Relaxed point defects in NaB3 (P4/mbm)

Each is one defect in a periodic cell, named by the atoms that it adds and removes. Nearby atoms may have rearranged, and its site needn't be the most stable one. Unless it was free, the lattice is the bulk crystal's, which may come from another functional.

Sn in place of one B atom (B71Na24Sn, charge -3), loosely relaxed in r2SCAN:
96
Lattice="6.107 -6.107 4.2459 -6.107 -6.107 -4.2459 6.107 0 -8.4917" pbc="T T T"
B -0.047 -6.174 -11.857
B 2.219 -8.175 -10.639
B 0.928 -6.97 -10.627
B 2.395 -3.664 -10.627
B 3.004 -9.18 -9.406
B -0.084 -6.204 -9.376
B 3.247 -2.955 -9.37
Na 5.123 -9.993 -8.668
Na 2.162 -5.253 -8.573
Na 0.836 -8.317 -8.504
Na 3.899 -6.989 -8.461
Na 5.332 -3.924 -8.386
B 3.008 -9.182 -7.605
B -0.072 -6.179 -7.601
B 6.115 -6.151 -7.596
B 3.085 -3.074 -7.608
B 4.745 -11.7 -6.367
B 3.632 -10.299 -6.372
B 1.906 -9.903 -6.378
B 4.064 -8.462 -6.377
B 2.209 -8.169 -6.373
B 8.609 -8.019 -6.366
B -0.804 -7.181 -6.35
B 5.357 -7.196 -6.376
B 0.977 -6.912 -6.369
B 7.192 -6.855 -6.367
B 5.087 -5.372 -6.365
B 0.724 -5.132 -6.395
B 6.853 -5.084 -6.372
B 3.778 -4.148 -6.374
B 1.979 -3.875 -6.406
B 8.109 -3.846 -6.387
B 4.051 -2.365 -6.354
B 2.251 -2.095 -6.379
B 5.271 -1.154 -6.377
Sn 6.469 -10.3 -6.347
B -1.064 -5.389 -6.342
B 3.008 -9.182 -5.143
B -0.021 -6.149 -5.13
B 6.11 -6.146 -5.144
B 3.011 -3.116 -5.147
Na 2.227 -11.361 -4.269
Na 7.028 -8.295 -4.264
Na -2.249 -6.964 -4.263
Na 3.93 -7.014 -4.282
Na 10.02 -6.926 -4.251
Na 2.2 -5.317 -4.272
Na -0.749 -3.926 -4.314
Na 5.241 -3.925 -4.27
Na 0.845 -8.319 -4.226
Na 8.29 -5.261 -4.24
Na -3.916 -5.183 -4.151
Na 0.854 -2.169 -4.23
Na 3.852 -0.93 -4.24
Na 5.134 -10.045 -4.05
B 0.006 -6.135 -3.353
B 6.105 -6.126 -3.368
B 3.027 -3.104 -3.366
B 3.03 -9.163 -3.339
B 0.814 -11.147 -2.1
B 3.802 -10.195 -2.083
B 2.043 -9.904 -2.073
B -2.071 -8.391 -2.138
B 4.096 -8.398 -2.143
B 2.299 -8.137 -2.105
B 5.348 -7.152 -2.132
B -0.787 -7.134 -2.124
B 1.029 -6.897 -2.115
B 7.124 -6.9 -2.137
B 5.065 -5.379 -2.135
B -0.952 -5.31 -2.118
B 0.798 -5.123 -2.123
B 6.836 -5.081 -2.148
B 3.809 -4.11 -2.131
B -2.051 -3.964 -2.126
B 2.02 -3.855 -2.126
B 4.069 -2.336 -2.125
B 2.292 -2.052 -2.138
B 1.089 -0.717 -2.136
B 3.131 -9.115 -0.875
B 0.006 -6.133 -0.885
B 6.132 -6.099 -0.907
B 3.031 -3.085 -0.901
Na 0.843 -2.17 -0.055
Na 0.941 -8.303 0.018
Na 3.97 -6.877 -0.013
Na 2.186 -5.276 0.014
Na 5.25 -3.89 -0.045
B 3.261 -9.033 0.876
B 6.171 -6.056 0.872
B 3.025 -3.073 0.868
B 4.297 -8.302 2.113
B 5.451 -7.074 2.097
B 5.135 -5.311 2.084
B 3.817 -4.079 2.075
B 6.123 -6.09 3.351

Sn in place of one B atom (B71Na24Sn, charge -2, atomic moments summing to 0.3 μB), loosely relaxed in r2SCAN:
96
Lattice="6.107 -6.107 4.2459 -6.107 -6.107 -4.2459 6.107 0 -8.4917" pbc="T T T"
B -0.046 -6.162 -11.86
B 2.204 -8.182 -10.639
B 0.906 -6.978 -10.627
B 2.411 -3.676 -10.625
B 2.998 -9.179 -9.405
B -0.085 -6.188 -9.371
B 3.248 -2.951 -9.369
Na 5.131 -9.972 -8.666
Na 2.175 -5.26 -8.573
Na 0.829 -8.318 -8.502
Na 3.898 -6.988 -8.462
Na 5.334 -3.923 -8.385
B 3.006 -9.179 -7.606
B -0.071 -6.17 -7.602
B 6.111 -6.154 -7.597
B 3.088 -3.069 -7.609
B 4.739 -11.698 -6.365
B 3.636 -10.285 -6.372
B 1.914 -9.906 -6.377
B 4.047 -8.45 -6.376
B 2.202 -8.175 -6.373
B 8.602 -8.029 -6.365
B -0.81 -7.169 -6.352
B 5.347 -7.184 -6.374
B 0.969 -6.915 -6.37
B 7.18 -6.862 -6.366
B 5.094 -5.366 -6.365
B 0.732 -5.138 -6.396
B 6.857 -5.095 -6.373
B 3.783 -4.137 -6.373
B 1.99 -3.878 -6.408
B 8.114 -3.852 -6.387
B 4.039 -2.353 -6.352
B 2.241 -2.101 -6.379
B 5.255 -1.132 -6.374
Sn 6.486 -10.32 -6.346
B -1.054 -5.379 -6.343
B 3.009 -9.179 -5.141
B -0.021 -6.147 -5.13
B 6.107 -6.147 -5.143
B 3.013 -3.109 -5.145
Na 2.226 -11.357 -4.265
Na 7.027 -8.295 -4.267
Na -2.246 -6.966 -4.263
Na 3.927 -7.009 -4.28
Na 10.015 -6.913 -4.257
Na 2.198 -5.312 -4.273
Na -0.748 -3.925 -4.314
Na 5.241 -3.923 -4.27
Na 0.845 -8.319 -4.224
Na 8.285 -5.26 -4.238
Na -3.903 -5.196 -4.155
Na 0.846 -2.164 -4.229
Na 3.843 -0.915 -4.227
Na 5.147 -10.021 -4.054
B 0.005 -6.135 -3.354
B 6.104 -6.123 -3.369
B 3.025 -3.1 -3.367
B 3.031 -9.159 -3.339
B 0.82 -11.149 -2.098
B 3.81 -10.182 -2.086
B 2.054 -9.907 -2.071
B -2.088 -8.38 -2.136
B 4.086 -8.388 -2.142
B 2.292 -8.144 -2.103
B -0.797 -7.123 -2.123
B 5.34 -7.139 -2.132
B 1.02 -6.903 -2.114
B 7.113 -6.903 -2.137
B 5.071 -5.369 -2.135
B -0.94 -5.299 -2.118
B 0.806 -5.133 -2.122
B 6.84 -5.087 -2.148
B 3.813 -4.098 -2.132
B -2.034 -3.948 -2.124
B 2.027 -3.859 -2.127
B 4.059 -2.327 -2.125
B 2.285 -2.056 -2.138
B 1.079 -0.717 -2.136
B 3.131 -9.114 -0.874
B 0.003 -6.135 -0.884
B 6.131 -6.094 -0.905
B 3.027 -3.083 -0.9
Na 0.838 -2.172 -0.06
Na 0.943 -8.305 0.022
Na 3.968 -6.872 -0.014
Na 2.186 -5.278 0.013
Na 5.249 -3.88 -0.046
B 3.26 -9.033 0.877
B 6.17 -6.048 0.872
B 3.019 -3.071 0.868
B 4.289 -8.29 2.114
B 5.442 -7.056 2.097
B 5.141 -5.296 2.086
B 3.819 -4.066 2.078
B 6.122 -6.08 3.351

Sn in place of one B atom (B71Na24Sn, atomic moments summing to 0.3 μB), loosely relaxed in r2SCAN:
96
Lattice="6.107 -6.107 4.2459 -6.107 -6.107 -4.2459 6.107 0 -8.4917" pbc="T T T"
B -0.092 -6.257 -11.902
B 2.217 -8.173 -10.624
B 0.922 -6.97 -10.614
B 2.358 -3.544 -10.644
B 3.01 -9.171 -9.389
B 3.233 -2.934 -9.366
B -0.144 -6.284 -9.311
Na 5.172 -9.978 -8.611
Na 3.952 -7.018 -8.466
Na 0.818 -8.377 -8.442
Na 2.262 -5.334 -8.393
Na 5.311 -3.931 -8.403
B 3.018 -9.163 -7.6
B -0.087 -6.194 -7.576
B 6.12 -6.136 -7.599
B 3.076 -3.06 -7.608
B 4.754 -11.614 -6.359
B 3.675 -10.236 -6.363
B 1.955 -9.888 -6.369
B 4.058 -8.437 -6.366
B 2.252 -8.136 -6.364
B 8.591 -7.97 -6.368
B 5.383 -7.187 -6.365
B 0.986 -6.89 -6.358
B 7.186 -6.845 -6.366
B 5.083 -5.391 -6.365
B 0.723 -5.124 -6.389
B 6.857 -5.097 -6.371
B 3.792 -4.127 -6.371
B 1.998 -3.855 -6.398
B 8.108 -3.839 -6.376
B 2.271 -2.067 -6.372
B 5.232 -1.097 -6.369
Sn 6.731 -10.718 -6.326
B -0.808 -7.166 -6.327
B -1.057 -5.366 -6.345
B 4.04 -2.349 -6.349
B 3.02 -9.156 -5.13
B -0.028 -6.135 -5.121
B 6.121 -6.128 -5.135
B 3.009 -3.105 -5.137
Na 2.213 -11.311 -4.251
Na 7.014 -8.3 -4.266
Na 3.935 -6.968 -4.266
Na 9.965 -6.897 -4.273
Na 2.186 -5.304 -4.262
Na -3.796 -5.231 -4.302
Na -0.748 -3.907 -4.311
Na 5.219 -3.933 -4.264
Na 0.847 -8.312 -4.22
Na -2.209 -7.01 -4.242
Na 8.277 -5.233 -4.233
Na 0.843 -2.151 -4.232
Na 3.783 -0.902 -4.187
Na 5.168 -10.007 -4.1
B 6.123 -6.105 -3.364
B 3.024 -3.097 -3.358
B 3.044 -9.136 -3.342
B -0.005 -6.118 -3.35
B 0.808 -11.141 -2.093
B 3.813 -10.162 -2.098
B 2.053 -9.881 -2.079
B -2.094 -8.375 -2.125
B 4.096 -8.366 -2.147
B 2.297 -8.116 -2.112
B -0.801 -7.11 -2.118
B 5.36 -7.118 -2.132
B 1.014 -6.88 -2.116
B 7.138 -6.87 -2.13
B 5.086 -5.353 -2.129
B -0.977 -5.303 -2.118
B 0.78 -5.109 -2.118
B 6.856 -5.065 -2.141
B 3.812 -4.096 -2.125
B -2.105 -3.957 -2.129
B 2.023 -3.849 -2.12
B 4.058 -2.325 -2.112
B 2.292 -2.047 -2.133
B 1.077 -0.715 -2.135
B 3.132 -9.085 -0.887
B 0.002 -6.123 -0.883
B 6.142 -6.075 -0.9
B 3.027 -3.082 -0.893
Na 0.837 -2.223 -0.091
Na 0.94 -8.31 0.022
Na 3.968 -6.848 -0.036
Na 2.19 -5.273 0.007
Na 5.241 -3.874 -0.029
B 3.257 -9.007 0.855
B 6.167 -6.04 0.877
B 3.021 -3.067 0.88
B 4.256 -8.279 2.106
B 5.437 -7.063 2.083
B 5.126 -5.304 2.103
B 3.799 -4.07 2.103
B 6.114 -6.105 3.341

Nb in place of one B atom (B71Na24Nb, charge +2), loosely relaxed in r2SCAN:
96
Lattice="6.107 -6.107 4.2459 -6.107 -6.107 -4.2459 6.107 0 -8.4917" pbc="T T T"
B -0.188 -6.392 -11.856
Nb 1.612 -5.388 -11.346
B 2.27 -8.187 -10.648
B 0.803 -7.226 -10.614
B 3.06 -9.158 -9.36
B 0.01 -6.177 -9.442
B 3.053 -2.93 -9.308
Na 5.255 -9.999 -8.496
Na 0.861 -8.384 -8.398
Na 3.898 -6.935 -8.432
Na 2.183 -5.202 -8.41
Na 5.186 -3.891 -8.418
B 3.081 -9.151 -7.591
B 0.019 -6.137 -7.633
B 6.101 -6.064 -7.58
B 2.997 -3.024 -7.564
B 5.139 -11.507 -6.391
B 3.88 -10.179 -6.378
B 4.11 -8.38 -6.36
B 2.313 -8.147 -6.357
B -0.804 -7.1 -6.387
B 1.012 -6.889 -6.363
B -0.962 -5.279 -6.414
B 0.772 -5.105 -6.375
B 6.856 -5.038 -6.355
B 3.767 -4.069 -6.351
B 8.147 -3.833 -6.362
B 2.084 -9.934 -6.347
B 8.106 -9.611 -6.273
B 8.45 -7.961 -6.32
B 5.354 -7.093 -6.349
B 7.135 -6.785 -6.341
B 5.07 -5.306 -6.348
B 1.981 -3.84 -6.35
B 3.955 -2.305 -6.305
B 2.202 -2.049 -6.334
B 5.204 -1.166 -6.341
Na -3.164 -5.937 -5.623
B 3.098 -9.146 -5.127
B -0.015 -6.107 -5.14
B 6.095 -6.058 -5.111
B 2.967 -3.085 -5.108
Na 2.194 -11.315 -4.268
Na 5.305 -10.046 -4.31
Na 5.196 -3.871 -4.254
Na 0.782 -2.211 -4.269
Na 3.864 -0.868 -4.271
Na 0.901 -8.285 -4.244
Na 6.893 -8.254 -4.211
Na 3.918 -6.919 -4.243
Na 9.868 -6.875 -4.201
Na 2.179 -5.274 -4.219
Na 8.248 -5.183 -4.228
Na -0.886 -3.931 -4.228
Na -2.037 -7.135 -4.093
B 3.076 -9.115 -3.361
B 3.015 -3.08 -3.356
B -0.018 -6.087 -3.333
B 6.102 -6.058 -3.332
B 3.898 -10.065 -2.153
B 0.964 -0.832 -2.158
B 0.784 -11.175 -2.068
B 2.064 -9.894 -2.112
B -2.056 -8.37 -2.069
B 4.061 -8.311 -2.109
B 2.277 -8.116 -2.11
B -0.781 -7.099 -2.066
B 5.315 -7.057 -2.101
B 0.991 -6.862 -2.099
B 7.094 -6.859 -2.096
B -1.035 -5.32 -2.087
B 5.101 -5.279 -2.106
B 0.76 -5.078 -2.097
B 6.894 -5.063 -2.096
B -2.317 -4.023 -2.096
B 3.827 -4.048 -2.124
B 2.031 -3.839 -2.103
B 4.023 -2.259 -2.135
B 2.234 -2.086 -2.147
B 3.057 -9.142 -0.876
B -0.013 -6.073 -0.854
B 6.1 -6.064 -0.864
B 3.056 -3.066 -0.885
Na 0.844 -2.355 -0.088
Na 0.853 -8.248 0.024
Na 3.918 -6.918 0.011
Na 2.203 -5.268 0.002
Na 5.273 -3.883 0.002
B 3.062 -9.119 0.898
B 6.116 -6.079 0.914
B 3.071 -3.097 0.895
B 3.841 -4.064 2.146
B 4.078 -8.334 2.162
B 5.339 -7.104 2.167
B 5.119 -5.316 2.166
B 6.189 -6.139 3.407

Nb in place of one B atom (B71Na24Nb), loosely relaxed in r2SCAN:
96
Lattice="6.107 -6.107 4.2459 -6.107 -6.107 -4.2459 6.107 0 -8.4917" pbc="T T T"
B -0.153 -6.027 -11.871
B 2.206 -8.064 -10.636
B 0.88 -6.747 -10.63
B 2.32 -3.768 -10.623
B 2.986 -9.123 -9.411
B -0.152 -6.047 -9.376
B 3.205 -3.026 -9.368
Na 5.288 -9.776 -8.936
Na 2.101 -5.249 -8.591
Na 0.808 -8.244 -8.543
Na 3.886 -6.915 -8.448
Na 5.362 -3.928 -8.418
B 3.026 -9.169 -7.629
B -0.076 -6.136 -7.591
B 6.138 -6.15 -7.601
B 3.102 -3.113 -7.599
B 4.707 -11.7 -6.374
B 3.715 -10.29 -6.39
Nb 6.295 -10.245 -6.389
B 2.012 -9.932 -6.381
B 4.134 -8.507 -6.383
B 2.301 -8.165 -6.374
B 8.545 -8.097 -6.358
B 5.419 -7.21 -6.371
B 1.009 -6.906 -6.378
B 7.188 -6.896 -6.364
B 5.095 -5.429 -6.36
B 0.755 -5.153 -6.362
B 6.874 -5.117 -6.374
B 3.799 -4.18 -6.363
B 2.03 -3.9 -6.384
B 8.081 -3.785 -6.389
B 2.287 -2.123 -6.363
B 5.259 -1.092 -6.372
B -0.782 -7.175 -6.343
B -1.033 -5.396 -6.309
B 4.083 -2.403 -6.348
B 3.05 -9.196 -5.133
B 0.005 -6.162 -5.113
B 6.141 -6.143 -5.135
B 3.045 -3.126 -5.13
Na 2.238 -11.386 -4.251
Na 3.935 -7.001 -4.274
Na -2.242 -6.903 -4.264
Na 8.345 -5.246 -4.278
Na -0.773 -3.933 -4.276
Na 5.267 -3.922 -4.253
Na 0.87 -8.348 -4.227
Na 7.114 -8.254 -4.231
Na 9.986 -6.98 -4.245
Na 2.213 -5.313 -4.24
Na -3.993 -5.225 -4.176
Na 0.852 -2.189 -4.235
Na 3.861 -0.92 -4.227
Na 5.335 -9.884 -3.804
B 6.131 -6.128 -3.369
B 3.035 -3.091 -3.358
B 3.061 -9.193 -3.341
B 0.024 -6.148 -3.348
B 0.772 -11.168 -2.138
B 3.8 -10.218 -2.066
B 2.042 -9.928 -2.095
B 4.073 -8.401 -2.128
B -2.116 -8.339 -2.148
B 2.295 -8.169 -2.116
B -0.792 -7.117 -2.119
B 5.354 -7.137 -2.135
B 1.028 -6.913 -2.121
B 7.14 -6.906 -2.126
B 5.099 -5.356 -2.136
B -0.938 -5.318 -2.115
B 0.811 -5.137 -2.118
B 6.881 -5.102 -2.148
B 3.818 -4.077 -2.115
B -2.084 -3.986 -2.124
B 2.037 -3.857 -2.122
B 4.053 -2.31 -2.114
B 2.264 -2.046 -2.138
B 1.013 -0.725 -2.134
B 3.107 -9.153 -0.875
B 0.023 -6.143 -0.882
B 6.134 -6.103 -0.908
B 3.007 -3.04 -0.895
Na 1.022 -8.242 0
Na 3.938 -6.914 -0.039
Na 2.214 -5.235 0.013
Na 5.226 -3.867 -0.037
Na 0.799 -2.085 -0.017
B 3.202 -9.104 0.88
B 6.125 -6.064 0.853
B 2.975 -2.995 0.861
B 5.072 -5.298 2.044
B 4.21 -8.323 2.11
B 5.371 -7.063 2.082
B 3.752 -4.019 2.052
B 6.035 -6.046 3.331

Nb in place of one B atom (B71Na24Nb, charge -2, atomic moments summing to 1.4 μB), loosely relaxed in r2SCAN:
96
Lattice="6.107 -6.107 4.2459 -6.107 -6.107 -4.2459 6.107 0 -8.4917" pbc="T T T"
B 0.038 -6.197 -11.865
B 2.266 -8.267 -10.607
B 0.987 -7.084 -10.606
Nb 1.471 -4.814 -10.601
B 3.079 -9.24 -9.381
B 0.005 -6.188 -9.356
B 2.898 -3.057 -9.428
Na 3.936 -7.04 -8.61
Na 5.288 -10.111 -8.465
Na 0.891 -8.323 -8.475
Na 5.146 -3.879 -8.512
Na 2.367 -5.453 -8.039
B 3.064 -9.197 -7.611
B -0.039 -6.153 -7.575
B 6.086 -6.085 -7.612
B 2.964 -3.028 -7.605
B 5.147 -11.503 -6.373
B 3.842 -10.206 -6.371
B 2.039 -9.939 -6.38
B 7.606 -8.859 -6.376
B 4.048 -8.378 -6.394
B 2.264 -8.16 -6.368
B 8.662 -7.674 -6.376
B 5.296 -7.097 -6.391
B 7.133 -6.812 -6.379
B 5.045 -5.297 -6.383
B 6.818 -5.042 -6.374
B 3.766 -4.048 -6.371
B 8.175 -3.9 -6.363
B 4.018 -2.285 -6.368
B 5.34 -1.111 -6.367
B -0.813 -7.123 -6.305
B 0.966 -6.889 -6.33
B -1.051 -5.337 -6.35
B 0.707 -5.089 -6.321
B 1.97 -3.797 -6.325
B 2.24 -2.023 -6.35
B 3.068 -9.169 -5.151
B 6.078 -6.09 -5.15
B -0.038 -6.105 -5.092
B 3.021 -3.044 -5.121
Na -3.709 -5.42 -4.669
Na 2.234 -11.376 -4.286
Na 5.275 -10.078 -4.287
Na 3.9 -6.955 -4.271
Na 10.078 -6.995 -4.252
Na 8.325 -5.335 -4.265
Na 5.252 -3.862 -4.285
Na 0.843 -8.316 -4.238
Na 2.188 -5.254 -4.239
Na -0.96 -3.9 -4.204
Na 0.822 -2.245 -4.245
Na 3.92 -0.875 -4.242
Na 6.862 -8.303 -4.138
Na -2.195 -7.035 -4.096
B 3.061 -9.147 -3.384
B 6.092 -6.084 -3.371
B -0.009 -6.087 -3.343
B 3.061 -3.06 -3.346
B 0.791 -11.229 -2.173
B 2.033 -9.911 -2.178
B 2.277 -8.128 -2.155
B 1.066 -0.787 -2.157
B 3.821 -10.138 -2.128
B -2.01 -8.468 -2.117
B 4.056 -8.367 -2.14
B -0.735 -7.133 -2.117
B 5.319 -7.095 -2.138
B 1.03 -6.868 -2.14
B 7.103 -6.867 -2.124
B -0.987 -5.293 -2.116
B 5.096 -5.315 -2.129
B 0.808 -5.106 -2.118
B 6.878 -5.087 -2.135
B -2.303 -4.103 -2.122
B 3.844 -4.067 -2.126
B 2.06 -3.845 -2.11
B 4.064 -2.289 -2.09
B 2.296 -2.057 -2.117
B 2.996 -9.123 -0.898
B 0.002 -6.082 -0.89
B 6.106 -6.103 -0.903
B 3.059 -3.092 -0.874
Na 0.749 -8.313 -0.131
Na 3.941 -6.982 -0.006
Na 2.207 -5.321 0.038
Na 5.269 -3.937 0.012
Na 0.861 -2.269 -0.002
B 2.903 -9.165 0.926
B 6.125 -6.141 0.856
B 3.076 -3.128 0.901
B 4.122 -8.42 2.106
B 5.415 -7.187 2.076
B 5.139 -5.383 2.114
B 3.865 -4.157 2.126
B 6.131 -6.179 3.335

Nb in place of one B atom (B71Na24Nb, charge -1, atomic moments summing to 0.7 μB), loosely relaxed in r2SCAN:
96
Lattice="6.107 -6.107 4.2459 -6.107 -6.107 -4.2459 6.107 0 -8.4917" pbc="T T T"
B -0.117 -6.037 -11.858
B 2.207 -8.082 -10.643
B 0.905 -6.77 -10.624
B 2.276 -3.71 -10.611
B 2.99 -9.141 -9.415
B -0.127 -6.063 -9.38
B 3.221 -2.994 -9.37
Na 5.294 -9.792 -8.93
Na 0.823 -8.234 -8.555
Na 2.076 -5.207 -8.632
Na 3.85 -6.905 -8.452
Na 5.341 -3.915 -8.423
B 3.024 -9.166 -7.631
B -0.077 -6.144 -7.594
B 6.122 -6.146 -7.602
B 3.103 -3.097 -7.599
B 4.719 -11.697 -6.371
B 3.707 -10.294 -6.388
Nb 6.23 -10.197 -6.365
B 2.006 -9.926 -6.384
B 4.111 -8.495 -6.384
B 2.286 -8.163 -6.375
B 8.559 -8.065 -6.358
B 5.412 -7.209 -6.373
B 1 -6.908 -6.374
B 7.19 -6.878 -6.365
B 5.083 -5.424 -6.361
B 0.748 -5.155 -6.364
B 6.862 -5.11 -6.376
B 3.79 -4.176 -6.366
B 2.021 -3.901 -6.389
B 8.081 -3.795 -6.394
B 2.281 -2.12 -6.365
B 5.259 -1.093 -6.369
B -0.788 -7.18 -6.342
B -1.041 -5.397 -6.311
B 4.081 -2.396 -6.343
B 3.043 -9.187 -5.133
B -0.009 -6.164 -5.112
B 6.13 -6.137 -5.136
B 3.034 -3.124 -5.134
Na 2.255 -11.379 -4.258
Na 7.125 -8.257 -4.251
Na 3.937 -7 -4.276
Na -2.276 -6.889 -4.276
Na 8.343 -5.253 -4.275
Na -0.778 -3.934 -4.27
Na 5.267 -3.901 -4.256
Na 0.866 -8.348 -4.222
Na 10.011 -6.955 -4.236
Na 2.202 -5.318 -4.247
Na 0.848 -2.187 -4.235
Na 3.87 -0.926 -4.239
Na -4.012 -5.172 -4.119
Na 5.335 -9.894 -3.824
B 6.129 -6.121 -3.37
B 3.026 -3.099 -3.361
B 3.062 -9.182 -3.34
B 0.008 -6.148 -3.346
B -2.115 -8.353 -2.152
B 0.787 -11.161 -2.13
B 3.801 -10.21 -2.064
B 2.046 -9.918 -2.088
B 4.077 -8.393 -2.129
B 2.296 -8.157 -2.113
B -0.804 -7.123 -2.12
B 5.355 -7.133 -2.133
B 1.016 -6.91 -2.118
B 7.139 -6.905 -2.129
B 5.097 -5.357 -2.134
B -0.967 -5.322 -2.114
B 0.789 -5.132 -2.119
B 6.879 -5.097 -2.147
B 3.811 -4.087 -2.121
B -2.126 -3.993 -2.119
B 2.024 -3.857 -2.123
B 4.05 -2.319 -2.117
B 2.269 -2.047 -2.14
B 1.036 -0.72 -2.133
B 3.117 -9.137 -0.869
B 0.004 -6.142 -0.882
B 6.142 -6.098 -0.907
B 3.005 -3.053 -0.898
Na 1.027 -8.244 0.014
Na 3.958 -6.909 -0.02
Na 2.202 -5.254 0.008
Na 5.224 -3.868 -0.037
Na 0.805 -2.09 -0.013
B 3.218 -9.077 0.891
B 6.145 -6.058 0.856
B 2.983 -3.018 0.858
B 4.237 -8.317 2.114
B 5.402 -7.07 2.085
B 5.089 -5.31 2.051
B 3.757 -4.042 2.051
B 6.063 -6.05 3.339

Nb in place of one B atom (B71Na24Nb, charge +1, atomic moments summing to 0.8 μB), loosely relaxed in r2SCAN:
96
Lattice="6.107 -6.107 4.2459 -6.107 -6.107 -4.2459 6.107 0 -8.4917" pbc="T T T"
B -0.155 -6.059 -11.849
B 2.205 -8.068 -10.636
B 0.898 -6.762 -10.625
B 2.312 -3.799 -10.623
B 2.988 -9.124 -9.41
B -0.155 -6.075 -9.387
B 3.188 -3.042 -9.367
Na 5.323 -9.701 -8.963
Na 2.15 -5.292 -8.57
Na 0.805 -8.284 -8.514
Na 3.907 -6.933 -8.453
Na 5.351 -3.935 -8.419
B 3.035 -9.171 -7.629
B -0.068 -6.119 -7.604
B 6.136 -6.145 -7.602
B 3.096 -3.115 -7.602
B 4.688 -11.718 -6.37
B 3.72 -10.291 -6.389
Nb 6.287 -10.308 -6.383
B 2.019 -9.935 -6.378
B 4.153 -8.516 -6.378
B 2.314 -8.166 -6.376
B 8.523 -8.113 -6.359
B -0.777 -7.17 -6.366
B 5.426 -7.209 -6.37
B 1.02 -6.9 -6.389
B 7.186 -6.889 -6.361
B 5.091 -5.431 -6.362
B 0.763 -5.146 -6.376
B 6.869 -5.112 -6.374
B 3.798 -4.178 -6.365
B 2.029 -3.896 -6.39
B 8.076 -3.78 -6.39
B 4.08 -2.407 -6.354
B 2.285 -2.119 -6.363
B 5.243 -1.094 -6.369
B -1.031 -5.391 -6.321
B 3.055 -9.197 -5.129
B 0.013 -6.153 -5.13
B 6.135 -6.138 -5.132
B 3.041 -3.123 -5.134
Na 3.931 -6.993 -4.27
Na 9.968 -6.976 -4.253
Na -2.203 -6.932 -4.286
Na 8.33 -5.231 -4.279
Na -0.772 -3.932 -4.279
Na 5.249 -3.934 -4.255
Na 2.224 -11.375 -4.242
Na 0.871 -8.346 -4.236
Na 7.133 -8.206 -4.237
Na -3.931 -5.267 -4.198
Na 2.214 -5.307 -4.243
Na 0.852 -2.184 -4.23
Na 3.838 -0.916 -4.219
Na 5.369 -9.823 -3.791
B 0.026 -6.146 -3.357
B 6.125 -6.123 -3.361
B 3.031 -3.088 -3.362
B 3.063 -9.194 -3.34
B -2.123 -8.332 -2.153
B 0.766 -11.163 -2.12
B 3.801 -10.217 -2.073
B 2.04 -9.928 -2.092
B 4.069 -8.398 -2.12
B 2.293 -8.168 -2.121
B -0.795 -7.113 -2.126
B 5.35 -7.135 -2.127
B 1.026 -6.913 -2.129
B 7.137 -6.902 -2.116
B 5.097 -5.351 -2.127
B -0.939 -5.318 -2.123
B 0.812 -5.134 -2.124
B 6.882 -5.101 -2.137
B 3.816 -4.074 -2.117
B -2.091 -3.998 -2.124
B 2.035 -3.851 -2.126
B 4.052 -2.306 -2.126
B 2.262 -2.041 -2.138
B 1.002 -0.723 -2.121
B 3.103 -9.159 -0.875
B 0.021 -6.139 -0.889
B 6.127 -6.103 -0.895
B 3.01 -3.036 -0.899
Na 1.046 -8.191 0.003
Na 3.932 -6.914 -0.036
Na 2.214 -5.222 0.005
Na 5.223 -3.867 -0.034
Na 0.799 -2.111 -0.032
B 3.187 -9.118 0.878
B 6.113 -6.058 0.872
B 2.977 -2.994 0.858
B 4.188 -8.333 2.118
B 5.349 -7.057 2.109
B 5.059 -5.292 2.062
B 3.745 -4.014 2.056
B 6.032 -6.028 3.35
